Relaxed structures: amorphous Si50Y40Zr10 oxide

A learned potential made each cell by melting and quenching, and DFT then relaxed it at 0 K.

A cell of the glass, with its volume free (O65Si18Y14Zr4), relaxed in r2SCAN+rVV10:
101
Lattice="11.0999 0 0 0 11.0999 0 0 0 11.0999" pbc="T T T"
Si 8.257 2.897 0.041
O 5.455 7.567 0.137
O 4.069 1.666 0.222
O 9.666 2.131 0.238
Y 2.192 10.577 0.291
Y 5.944 0.109 0.379
O 8.731 6.641 0.397
Si 1.523 5.325 0.543
Y 10.773 7.946 0.64
O 7.152 1.844 0.651
Si 5.185 6.059 0.665
O 1.448 1.573 0.943
O 8.196 4.03 1.276
O 7.124 9.293 1.346
O 4.203 10.092 1.431
O 2.516 4.391 1.486
Si 8.121 5.643 1.501
O 0.879 6.411 1.537
O 6.526 5.977 1.741
O 0.533 9.837 1.673
Y 10.635 0.785 1.8
Zr 2.988 2.491 1.9
O 4.106 6.378 1.885
O 9.526 8.675 2.544
O 8.601 0.034 2.592
O 5.771 0.654 2.62
Y 5.497 8.058 2.59
Si 8.157 9.566 2.614
Y 7.573 2.029 2.905
O 8.819 5.956 2.915
Si 4.448 10.855 2.881
O 3.205 0.756 3.167
O 9.885 2.393 3.186
O 4.189 3.529 3.27
Zr 3.318 5.228 3.395
O 1.445 2.954 3.463
Zr 0.103 9.303 3.679
O 0.436 0.111 3.844
O 7.261 9.088 3.887
O 4.671 9.651 3.922
Si 11.03 3.147 4.041
O 1.557 8.013 4.191
Si 8.968 5.218 4.326
O 7.885 3.942 4.367
O 10.491 4.645 4.396
O 4.76 6.405 4.422
O 6.854 1.753 5.041
Y 2.051 1.105 5.065
O 2.245 5.628 5.176
O 0.182 2.425 5.513
O 8.505 6.153 5.516
Si 1.944 7.202 5.523
O 10.227 9.165 5.485
Y 6.177 9.908 5.65
Si 7.541 3.068 5.741
Si 4.679 6.789 6.038
O 3.371 7.848 6.094
O 4.213 10.925 6.248
O 3.134 2.569 6.272
O 5.962 7.771 6.303
O 9.848 0.437 6.403
O 1.276 10.56 6.383
O 8.928 2.881 6.523
Si 10.77 10.207 6.586
Y 5.115 1.804 6.711
Si 10.245 1.978 6.724
O 6.465 3.664 6.759
O 0.933 7.435 6.759
O 4.442 5.583 7.105
Zr 7.999 7.242 7.102
O 6.671 0.327 7.331
Y 2.604 4.265 7.447
O 7.86 9.226 7.564
Y 2.95 9.809 7.604
O 0.698 5.062 7.806
O 9.718 6.845 7.933
Si 0.186 6.562 7.957
O 11.052 2.136 8.052
O 10.759 9.728 8.142
Si 7.5 10.597 8.406
O 7.074 6.534 8.69
O 3.22 8.089 8.844
O 4.979 2.367 8.853
Y 6.209 4.479 8.871
O 8.837 0.199 9.022
O 3.236 0.264 9.345
O 2.516 2.901 9.382
O 0.674 7.228 9.375
Si 10.104 10.358 9.502
Si 3.686 1.835 9.692
O 7.915 3.534 9.734
O 6.601 10.123 9.689
Si 2.231 7.47 9.913
Y 0.37 2.515 10.07
O 0.141 0.055 10.33
Y 7.406 8.054 10.354
O 9.447 9.15 10.374
O 2.604 6.022 10.563
O 5.206 4.84 10.77
O 0.436 4.453 10.897
O 1.857 8.539 11.051

A cell of the glass, with its volume free (O63Si18Y14Zr3), relaxed in r2SCAN+rVV10:
98
Lattice="10.9614 0 0 0 10.9614 0 0 0 10.9614" pbc="T T T"
O 10.126 0.877 0.128
Si 0.748 0.841 0.387
O 1.472 2.297 0.423
O 6.906 3.672 0.551
O 9.949 4.885 0.756
Y 8.717 9.99 0.753
O 5.378 1.774 0.913
Y 9.081 2.752 0.859
O 8.656 7.727 0.94
O 5.035 7.754 1.103
O 7.84 1.025 1.447
O 6.083 10.194 1.42
O 1.029 10.794 1.603
Y 3.382 2.732 1.719
O 7.177 5.846 1.719
O 3.384 9.746 1.74
Si 6.298 0.831 1.844
Si 4.882 9.189 1.841
Si 6.553 4.352 2.055
O 4.968 4.345 2.247
Si 8.317 6.966 2.327
O 2.243 4.359 2.441
Y 0.174 5.159 2.621
Si 2.283 10.583 2.608
O 10.295 2.923 2.69
O 1.653 7.046 2.806
O 9.375 10.128 2.88
O 2.903 1.003 3.092
O 7.463 3.58 3.09
Y 3.573 5.853 3.151
O 9.405 6.245 3.193
O 7.471 7.971 3.291
O 5.86 1.075 3.36
O 5.103 8.914 3.448
O 1.719 9.636 3.852
Si 1.607 7.985 4.12
Si 6.163 7.833 4.174
Si 10.592 2.673 4.251
O 5.471 6.405 4.303
O 0.344 1.213 4.459
Zr 9.473 10.95 4.563
O 0.339 4.038 4.757
Y 7.084 2.475 4.914
O 0.205 7.602 4.859
O 2.93 7.626 4.989
O 7.632 0.278 5.121
Y 5.533 10.616 5.098
O 9.291 2.338 5.204
O 3.462 5.048 5.204
O 6.157 8.452 5.652
Y 1.658 0.168 5.925
O 5.254 1.713 5.882
O 10.601 9.842 5.888
Si 10.308 8.235 6.107
O 3.676 10.451 6.136
Zr 4.306 6.638 6.238
Y 1.791 4.348 6.317
O 2.603 2.29 6.433
O 8.768 8.016 6.455
Si 4.153 2.106 6.949
O 7.304 3.542 6.92
O 5.989 5.84 7.236
O 0.215 7.623 7.35
O 4.597 3.594 7.497
O 4.577 8.125 7.632
Y 9.436 2.574 7.698
Si 6.102 4.285 7.725
O 2.798 5.975 7.663
Y 6.976 8.25 7.747
O 0.248 0.82 7.812
O 6.085 10.427 7.768
O 8.348 0.84 7.924
O 1.908 9.817 7.907
O 0.547 3.625 8.048
Zr 3.995 9.961 8.143
O 3.88 1.177 8.283
Si 0.713 10.539 8.725
Si 7.142 0.28 8.8
Si 10.855 7.748 8.919
Y 2.372 2.56 9.292
O 6.289 4.184 9.344
Si 2.593 6.118 9.271
O 9.614 6.766 9.313
O 10.689 9.334 9.332
O 6.45 1.568 9.578
O 9.101 3.653 9.604
O 1.211 7.025 9.607
O 7.652 10.026 9.75
Y 10.893 4.899 9.788
O 6.423 7.275 9.789
O 2.128 4.71 9.901
O 1.505 0.251 10.003
O 4.52 9.27 10.02
O 3.848 6.669 10.075
Si 5.78 2.807 10.435
O 4.165 3.108 10.411
Si 4.99 7.772 10.386
Y 7.888 5.715 10.472

A cell of the glass, with its volume free (O63Si17Y14Zr4), relaxed in r2SCAN+rVV10:
98
Lattice="10.9353 0 0 0 10.9353 0 0 0 10.9353" pbc="T T T"
O 6.88 8.989 0.134
Y 7.111 2.694 0.16
O 7.288 5.549 0.186
Zr 1.468 8.473 0.203
Zr 4.781 8.79 0.418
O 6.462 0.654 0.605
O 0.559 2.623 0.558
Y 9.097 7.118 0.578
Si 10.284 10.445 0.635
Si 7.516 10.393 0.711
Si 2.076 3.288 0.926
O 3.003 9.742 0.924
O 8.909 2.807 1.209
O 2.008 4.864 1.21
O 10.448 8.989 1.367
O 4.757 7.058 1.462
O 10.641 6.032 1.556
Si 10.305 2.296 1.68
O 10.37 0.625 1.825
O 1.964 7.369 2.044
O 5.977 3.569 2.055
Si 1.167 5.892 2.169
O 8.079 10.159 2.202
Y 3.391 0.468 2.345
O 2.646 2.581 2.252
Y 6.314 5.743 2.304
O 5.13 9.52 2.332
O 8.085 7.012 2.659
O 10.737 2.849 3.111
Zr 3.873 7.93 3.168
O 5.003 1.383 3.381
Si 6.058 2.611 3.35
O 7.466 1.84 3.47
Y 9.829 9.774 3.65
O 1.331 5.421 3.74
Y 6.548 10.666 3.709
O 1.738 0.716 3.852
O 8.544 4.821 3.902
Si 8.793 6.394 4.02
O 5.331 6.852 3.982
O 3.447 9.824 4.086
O 10.195 7.226 4.194
Y 1.68 3.006 4.261
O 0.937 9.125 4.346
Y 9.091 2.823 4.632
O 7.913 9.131 4.61
O 5.841 3.54 4.698
Si 2.009 10.299 4.689
O 2.975 7.288 4.936
O 9.59 0.525 5.012
Zr 1.043 7.071 5.196
O 8.149 6.738 5.545
O 3.365 2.944 5.572
O 6.772 0.386 5.772
O 0.099 3.378 5.801
Si 7.757 8.274 5.948
Si 4.863 3.295 5.979
Y 4.793 6.662 6.132
O 1.934 10.587 6.264
O 6.304 8.182 6.661
O 8.419 2.785 6.792
O 0.802 5.733 6.757
O 4.83 4.625 6.898
O 0.526 8.407 6.947
Y 8.878 0.437 7.021
Si 5.877 0.585 7.073
O 5.364 2.164 7.11
O 8.687 8.919 7.145
O 4.559 10.556 7.104
Si 0.399 4.179 7.171
Si 1.08 9.853 7.435
O 3.66 7.462 7.726
O 10.93 0.019 7.963
O 9.928 4.591 7.996
O 1.339 3.277 8.136
Si 8.498 3.708 8.137
Y 10.069 7.068 8.139
O 6.923 0.149 8.256
O 7.47 4.994 8.393
Si 3.709 10.44 8.5
O 2.24 9.673 8.596
Y 3.801 3.383 8.71
Y 6.896 8.821 8.748
O 3.276 1.026 8.854
Si 3.76 6.72 9.126
O 3.126 5.29 9.229
Y 1.21 1.466 9.441
O 8.487 2.7 9.37
O 5.506 6.676 9.407
O 8.428 7.437 9.43
O 4.77 9.687 9.48
Si 6.498 5.345 9.691
O 5.639 3.969 9.88
O 0.182 7.544 9.975
O 3.199 7.665 10.349
O 2.836 2.733 10.581
O 0.677 10.532 10.671
O 8.896 10.598 10.719

A cell of the glass, with its volume free (O63Si18Y14Zr3), relaxed in r2SCAN+rVV10:
98
Lattice="10.88 0 0 0 10.88 0 0 0 10.88" pbc="T T T"
O 1.875 10.535 0.272
O 3.543 8.511 0.425
O 10.862 3.053 0.532
Si 1.51 3.48 0.812
Y 9.226 6.698 1.036
O 9.253 10.019 0.994
Y 0.03 0.767 1.124
O 7.286 2.377 1.086
O 4.646 1.239 1.172
O 8.885 4.457 1.331
O 4.431 6.135 1.32
O 1.986 2.033 1.472
Y 6.531 4.403 1.609
O 1.833 4.745 1.69
Si 4.013 7.688 1.724
O 7.283 6.529 2.09
Y 7.502 0.568 2.166
O 5.347 8.407 2.305
Si 9.204 3.542 2.649
Si 4.581 1.878 2.691
O 9.523 1.895 2.745
O 4.614 3.505 2.684
O 10.594 7.033 2.834
O 2.814 7.555 2.818
O 1.243 10.442 2.852
Si 6.615 7.66 3.028
Y 3.199 5.235 3.219
O 7.702 8.894 3.172
O 10.483 4.295 3.335
O 5.891 1.318 3.472
O 3.386 1.264 3.633
O 7.886 3.827 3.585
Zr 0.991 8.49 3.788
Si 10.738 5.776 3.928
Si 2.136 0.313 3.999
O 10.078 9.616 4.22
O 1.394 5.913 4.401
O 6.197 7.017 4.426
Si 8.49 9.467 4.504
O 7.986 0.138 4.583
O 2.816 9.732 4.555
Y 9.934 1.255 5.042
O 1.178 1.031 5.051
O 9.638 6.104 5.082
O 3.852 5.266 5.391
Y 5.828 1.131 5.706
Y 8.14 4.506 5.673
O 0.846 8.07 5.675
O 5.291 9.864 5.717
O 8.164 8.601 5.82
O 10.097 3.24 5.883
Si 3.738 9.481 5.905
O 7.654 2.384 6.138
O 4.59 2.898 6.405
Y 6.15 7.672 6.441
Si 4.749 4.517 6.522
Y 2.21 6.448 6.508
O 3.824 7.972 6.458
O 6.227 5.198 6.56
O 1.416 4.448 6.768
Y 9.79 7.425 6.947
O 3 10.556 6.882
Si 10.774 4.011 7.14
O 9.333 0.85 7.376
O 9.617 5.124 7.529
Si 7.918 1.706 7.594
O 6.645 0.768 7.839
O 0.385 10.136 7.852
O 3.982 4.881 7.976
O 7.774 7.286 8.021
Y 2.59 2.972 8.067
Si 1.974 10.454 8.123
O 0.694 7.059 8.196
O 0.196 3.157 8.473
Si 10.041 0.031 8.638
O 1.978 0.995 8.848
O 8.002 2.721 8.838
O 2.606 9.258 9.027
O 8.995 9.736 9.096
O 4.3 1.817 9.26
O 5.647 6.889 9.457
Si 7.274 6.932 9.516
Si 0.948 6.718 9.759
O 10.274 0.896 9.934
Y 9.51 3.945 9.919
O 2.44 6.152 9.865
Zr 4.325 5.477 10.022
Y 6.276 1.846 10.062
O 7.921 5.644 10.221
O 2.488 3.388 10.328
O 10.646 5.845 10.406
O 5.471 4.014 10.592
O 7.851 8.109 10.601
Si 2.215 9.07 10.594
Si 8.283 9.719 10.588
Zr 3.089 1.332 10.721
O 0.91 8.103 10.701
O 7.033 10.704 10.841

A cell of the glass, with its volume free (O63Si17Y14Zr4), relaxed in r2SCAN+rVV10:
98
Lattice="10.9142 0 0 0 10.9142 0 0 0 10.9142" pbc="T T T"
O 9.073 3.242 0.222
O 9.007 9.359 0.275
Zr 8.509 5.475 0.399
O 7.159 1.531 0.593
Si 3.733 2.596 0.627
Zr 3.883 9.653 0.587
O 4.603 1.192 0.826
O 10.384 5.668 0.758
O 2.062 5.616 1.148
O 4.358 3.931 1.222
O 10.624 0.305 1.315
O 2.353 2.085 1.329
O 5.931 10.081 1.292
Si 6.064 0.762 1.447
Y 0.035 2.631 1.383
O 8.083 7.278 1.426
Zr 3.964 6.016 1.555
Si 9.149 8.481 1.685
O 4.249 8.194 1.952
O 10.658 8.182 2.126
O 8.167 4.778 2.296
O 2.871 10.495 2.312
O 5.831 6.058 2.632
Y 6.426 8.302 2.609
Si 2.454 1.106 2.656
Y 0.612 6.085 2.809
O 8.49 9.373 2.887
O 6.189 1.176 2.984
O 0.376 3.943 3.013
O 0.974 1.291 3.217
Si 6.976 5.12 3.283
O 2.878 6.581 3.527
Y 10.667 10.247 3.515
O 3.439 1.913 3.674
O 6.382 3.734 3.899
Y 3.31 8.868 4.14
Si 6.625 2.149 4.184
O 8.234 1.866 4.419
O 1.173 8.992 4.513
O 7.426 5.988 4.627
O 5.62 8.597 4.595
Y 1.087 3.037 4.873
Si 2.921 5.947 5.077
O 9.926 7.031 5.061
Si 3.899 1.354 5.172
O 1.45 5.27 5.203
O 3.758 10.693 5.2
O 10.836 0.665 5.268
O 4.161 4.985 5.285
O 5.466 1.916 5.354
Si 8.467 6.777 5.636
Si 8.874 2.47 5.827
O 10.169 3.371 5.9
Si 6.388 9.125 5.932
O 2.949 7.299 6.041
O 6.814 10.639 6.008
O 2.904 2.11 6.204
O 7.725 8.154 6.155
O 7.557 3.162 6.419
Y 5.923 4.627 6.412
Y 0.715 7.934 6.364
Si 10.56 0.393 6.808
O 9.11 1.261 6.991
O 8.346 5.806 6.975
O 10.317 9.753 7.148
O 5.394 8.785 7.261
Y 6.634 1.401 7.517
O 0.686 1.192 7.787
O 5.24 3.209 7.966
O 10.297 7.234 8.039
O 5.439 5.88 8.077
O 4.765 0.322 8.211
O 1.999 8.736 8.163
Si 9.203 6.079 8.347
Y 2.88 1.468 8.367
Y 3.849 7.324 8.492
Si 5.555 9.849 8.53
O 7.109 10.2 8.732
Y 8.97 9.046 8.781
Y 10.047 2.524 8.905
O 9.923 4.779 8.948
O 2.901 5.379 8.942
O 7.804 2.35 9.085
Zr 4.811 4.561 9.466
O 8.311 6.77 9.54
Si 1.777 9.321 9.644
O 9.618 0.472 9.699
O 4.87 9.064 9.752
O 3.576 2.804 9.964
O 2.545 10.728 10.002
Y 1.072 5.232 10.132
O 0.215 9.426 10.058
O 0.761 3.108 10.253
Si 7.603 2.788 10.596
O 6.742 4.176 10.612
O 4.673 6.319 10.674
O 2.528 8.295 10.679
Si 10.171 10.505 10.888

A cell of the glass, with its volume free (O63Si18Y14Zr3), relaxed in r2SCAN+rVV10:
98
Lattice="10.8116 0 0 0 10.8116 0 0 0 10.8116" pbc="T T T"
O 8.471 0.936 0.044
Si 8.528 2.578 0.01
O 5.605 5.193 0.192
Y 0.245 4.25 0.296
O 2.625 6.675 0.474
O 1.745 0.168 0.647
O 3.025 2.463 0.557
O 5.154 0.577 0.921
O 9.109 7.832 0.899
O 9.258 3.192 1.326
O 0.724 8.172 1.293
O 4.443 9.101 1.601
Si 5.859 4.681 1.7
Y 8.333 9.866 1.791
O 5.2 3.158 1.858
O 10.216 5.762 2.029
O 1.538 4.193 2.059
Si 1.114 10.79 2.13
Si 10.287 7.406 2.193
O 7.368 4.557 2.294
Si 5.026 10.468 2.263
O 10.311 10.739 2.28
Y 2.863 7.712 2.52
O 4.903 5.66 2.634
Y 2.997 2.783 2.795
Si 8.427 3.458 2.95
O 2.019 9.686 2.871
O 6.506 10.418 2.915
O 8.11 1.815 3.061
O 1.419 1.242 3.177
O 9.338 8.284 3.232
O 4.197 0.642 3.316
O 0.711 7.191 3.483
Zr 0.624 5.05 3.648
O 9.863 3.685 3.727
Y 6.104 1.79 4.037
O 2.827 5.836 4.123
Si 4.38 5.245 4.153
Y 10.076 1.316 4.3
O 4.51 3.658 4.347
O 3.883 8.465 4.425
O 7.47 3.59 4.601
O 1.684 3.465 4.709
Y 2.634 10.613 4.794
Zr 10.268 8.407 5.117
O 5.193 6.213 5.153
Si 5.126 7.846 5.29
O 6.52 8.539 5.26
O 1.309 9.094 5.321
O 9.341 10.183 5.256
O 0.096 5.953 5.531
O 6.144 0.773 5.934
O 0.847 1.21 5.868
Si 1.839 2.495 5.986
Y 2.267 7.182 6.018
O 3.299 1.769 6.086
Si 8.026 3.463 6.131
O 9.15 2.291 6.219
O 9.077 7.422 6.511
Y 7.496 9.953 6.532
O 8.589 4.892 6.714
Si 9.813 5.981 6.76
O 4.331 7.964 6.777
O 6.796 3.231 7.178
O 0.654 7.886 7.321
O 1.328 3.239 7.358
Y 5.054 1.905 7.476
O 2.633 5.594 7.47
O 10.718 5.345 7.979
Y 10.363 1.531 8.078
Si 1.409 4.729 8.075
Si 5.265 7.728 8.14
O 5.712 6.186 8.193
O 6.172 9.058 8.192
O 0.495 10.466 8.2
O 8.43 0.186 8.351
Si 0.408 8.924 8.524
O 4.768 3.487 9.041
Y 7.08 4.661 8.955
O 6.097 0.876 9.316
O 9.777 8.557 9.26
O 4.247 7.829 9.405
O 3.47 0.855 9.499
O 9.29 3.176 9.526
O 1.837 4.584 9.618
Y 3.874 5.588 9.638
O 8.349 6.232 9.629
O 1.593 8.544 9.627
Si 7.552 0.132 9.694
O 0.853 2.058 9.896
Si 9.374 7.281 10.181
Y 4.831 9.793 10.172
O 0.06 6.481 10.344
Si 2.194 1.369 10.434
O 7.133 9.684 10.635
Zr 5.028 2.33 10.7
O 7.002 3.061 10.661
Si 1.322 7.459 10.769
